Relaxed point defects in Hf4TaN4 (I4/m)

Each is one defect in a periodic cell, named by the atoms that it adds and removes. Nearby atoms may have rearranged, and its site needn't be the most stable one. Unless it was free, the lattice is the bulk crystal's, which may come from another functional.

One Ta vacancy (Hf32N32Ta7), relaxed in r2SCAN:
71
Lattice="-7.0222 7.0222 0 7.0222 0 9.1239 14.0445 14.0445 18.2479" pbc="T T T"
Hf -4.869 7.746 2.232
N -1.393 4.216 2.296
Hf 1.416 2.81 4.546
N 0.687 4.91 4.583
N -2.113 6.335 4.583
Hf -2.81 8.438 4.578
Ta 0 7.022 4.681
N -1.393 11.238 6.827
N 4.209 1.385 6.857
Ta 3.511 3.511 6.851
Hf 0.724 4.869 6.891
N 2.813 5.638 6.857
Hf 2.154 7.746 6.891
Hf -0.724 9.176 6.891
N 6.314 2.154 9.124
Hf 5.584 4.262 9.124
Hf 2.769 5.632 9.124
N 4.896 6.367 9.124
Ta 7.022 7.022 9.124
N 2.154 7.731 9.124
Hf 4.262 8.461 9.124
Hf 1.39 9.792 9.124
N 0.655 11.918 9.124
N 8.407 2.813 11.391
Hf 7.725 4.92 11.414
Hf 4.92 6.32 11.414
N 4.216 8.415 11.42
Hf 6.32 9.124 11.414
Ta 3.511 10.533 11.397
N 5.638 11.232 11.391
N 2.807 12.651 11.42
Hf 2.102 14.747 11.414
Hf 9.832 5.606 13.702
N 9.135 7.709 13.707
N 6.335 9.135 13.707
Hf 8.438 9.832 13.702
Hf 5.606 11.234 13.67
N 7.709 11.932 13.665
N 4.91 13.357 13.665
Hf 4.212 15.46 13.67
Hf 11.943 6.32 15.958
N 11.238 8.415 15.951
N 8.407 9.835 15.981
Ta 10.533 10.533 15.975
Hf 7.725 11.943 15.958
N 9.829 12.651 15.951
Hf 9.124 14.747 15.958
Hf 6.32 16.146 15.958
N 5.638 18.254 15.981
N 13.389 9.149 18.248
Hf 12.654 11.275 18.248
Hf 9.782 12.606 18.248
N 11.891 13.336 18.248
N 9.149 14.7 18.248
Hf 11.275 15.435 18.248
Hf 8.461 16.805 18.248
N 7.731 18.913 18.248
N 15.437 9.829 20.544
Hf 14.769 11.891 20.48
Hf 11.891 13.32 20.48
N 11.232 15.429 20.515
Hf 13.32 16.198 20.48
Ta 10.533 17.556 20.521
N 9.835 19.682 20.515
Ta 14.044 14.044 22.691
Hf 16.855 12.629 22.794
N 16.157 14.732 22.789
N 13.357 16.157 22.789
Hf 12.629 18.256 22.826
Hf 18.913 13.32 25.139
N 15.437 16.851 25.075
